Relaxed structures from a DFT study of Ni at the (11-21)[1-100] symmetric tilt grain boundary in hcp Ru

They can include metastable forms and reference structures, such as a clean host or a free molecule. Learned potentials proposed many of the starting structures, and made any amorphous part.

A slab (NiRu160, net moment 0.2 μB), relaxed in r2SCAN with the first 28 atoms held:
161
Lattice="9.3673 0 0 -4.6836 8.9433 0 0 0 37.85" pbc="T T F"
Ru 1.324 0.808 16.659
Ru 6.008 0.808 16.659
Ru -1.018 5.279 16.659
Ru 3.666 5.279 16.659
Ru -0.171 2.824 17.26
Ru 4.512 2.824 17.26
Ru -2.513 7.295 17.26
Ru 2.17 7.295 17.26
Ru 3.639 0.375 17.881
Ru 8.323 0.375 17.881
Ru 1.298 4.847 17.881
Ru 5.981 4.847 17.881
Ru 2.342 2.521 18.608
Ru 7.025 2.521 18.608
Ru 0 6.993 18.608
Ru 4.683 6.993 18.608
Ru 1.017 0.392 19.326
Ru 5.701 0.392 19.326
Ru -1.324 4.863 19.326
Ru 3.359 4.863 19.326
Ru 0.151 2.844 19.934
Ru 4.834 2.844 19.934
Ru -2.191 7.316 19.934
Ru 2.492 7.316 19.934
Ru 3.34 0.829 20.549
Ru 8.024 0.829 20.549
Ru 0.998 5.301 20.549
Ru 5.682 5.301 20.549
Ni -0.192 2.021 5.957
Ru 1.364 4.034 6.452
Ru 6.033 4.024 6.477
Ru -0.973 8.526 6.495
Ru 3.718 8.548 6.477
Ru 2.123 1.629 7.034
Ru 6.862 1.617 7.042
Ru 4.488 6.117 7.049
Ru -0.174 6.116 7.061
Ru -0.971 3.691 7.613
Ru 3.718 3.675 7.599
Ru -3.3 8.141 7.62
Ru 1.39 8.155 7.606
Ru 4.509 1.217 8.231
Ru -2.526 5.686 8.212
Ru 2.171 5.706 8.232
Ru -0.178 1.204 8.264
Ru 1.361 3.268 8.913
Ru 6.04 3.254 8.908
Ru -0.991 7.733 8.922
Ru 3.692 7.724 8.925
Ru 2.143 0.816 9.548
Ru 4.484 5.286 9.541
Ru 6.824 0.813 9.552
Ru -0.202 5.289 9.55
Ru -0.976 2.845 10.202
Ru 3.704 2.838 10.195
Ru -3.318 7.309 10.193
Ru 1.366 7.319 10.201
Ru -0.196 0.406 10.849
Ru 4.487 0.403 10.839
Ru -2.54 4.878 10.837
Ru 2.145 4.88 10.836
Ru 1.364 2.437 11.495
Ru 6.048 2.436 11.497
Ru -0.98 6.905 11.499
Ru 3.707 6.905 11.497
Ru -0.193 4.468 12.13
Ru 4.489 4.467 12.128
Ru -2.538 8.94 12.13
Ru 2.15 8.939 12.133
Ru -0.981 2.031 12.769
Ru 3.704 2.03 12.764
Ru -3.322 6.502 12.767
Ru 1.362 6.504 12.766
Ru 2.146 4.062 13.411
Ru 6.829 4.063 13.411
Ru -0.196 8.535 13.413
Ru 4.489 8.531 13.419
Ru 1.364 1.62 14.066
Ru 6.048 1.62 14.064
Ru -0.977 6.091 14.064
Ru 3.705 6.09 14.065
Ru -0.199 3.651 14.715
Ru 4.485 3.651 14.714
Ru -2.54 8.122 14.716
Ru 2.143 8.122 14.717
Ru 3.701 1.198 15.354
Ru 8.384 1.199 15.355
Ru 1.359 5.67 15.354
Ru 6.043 5.67 15.353
Ru 2.178 3.226 15.994
Ru 6.861 3.226 15.995
Ru -0.165 7.698 15.995
Ru 4.518 7.699 15.994
Ru 2.49 3.248 21.213
Ru 7.174 3.248 21.212
Ru 0.148 7.719 21.213
Ru 4.832 7.719 21.212
Ru 5.645 1.221 21.85
Ru -1.38 5.693 21.85
Ru 3.304 5.693 21.85
Ru 0.961 1.221 21.85
Ru 0.177 3.672 22.487
Ru 4.861 3.672 22.487
Ru -2.165 8.143 22.487
Ru 2.519 8.143 22.487
Ru 3.298 1.64 23.141
Ru 7.982 1.64 23.141
Ru 0.957 6.111 23.141
Ru 5.64 6.111 23.141
Ru 2.517 4.081 23.789
Ru 7.201 4.081 23.789
Ru 0.176 8.552 23.789
Ru 4.859 8.552 23.789
Ru 0.957 2.053 24.435
Ru 5.641 2.053 24.435
Ru -1.384 6.524 24.435
Ru 3.299 6.524 24.435
Ru 2.515 0.02 25.076
Ru 7.198 0.02 25.076
Ru 0.173 4.492 25.076
Ru 4.857 4.492 25.076
Ru 3.3 2.455 25.716
Ru 7.984 2.455 25.716
Ru 0.958 6.927 25.716
Ru 5.642 6.927 25.716
Ru 0.177 0.423 26.352
Ru 4.86 0.423 26.352
Ru -2.165 4.895 26.352
Ru 2.518 4.895 26.352
Ru 0.956 2.869 27.009
Ru 5.64 2.869 27.009
Ru -1.386 7.34 27.009
Ru 3.298 7.34 27.009
Ru 2.52 0.831 27.65
Ru 7.203 0.831 27.65
Ru 0.178 5.302 27.65
Ru 4.861 5.302 27.65
Ru -1.39 3.28 28.303
Ru 3.294 3.28 28.303
Ru -3.732 7.751 28.303
Ru 0.952 7.751 28.303
Ru 0.163 1.251 28.927
Ru 4.846 1.25 28.927
Ru -2.179 5.722 28.927
Ru 2.504 5.722 28.927
Ru 0.976 3.681 29.626
Ru 5.66 3.681 29.626
Ru -1.366 8.153 29.626
Ru 3.318 8.153 29.626
Ru 2.541 1.669 30.234
Ru 7.225 1.669 30.234
Ru 0.2 6.141 30.234
Ru 4.883 6.141 30.234
Ru -1.375 4.093 30.792
Ru 3.309 4.093 30.792
Ru -3.717 8.565 30.792
Ru 0.967 8.565 30.792
Ru 0.183 2.039 31.358
Ru 4.867 2.039 31.358
Ru -2.159 6.51 31.358
Ru 2.525 6.511 31.358
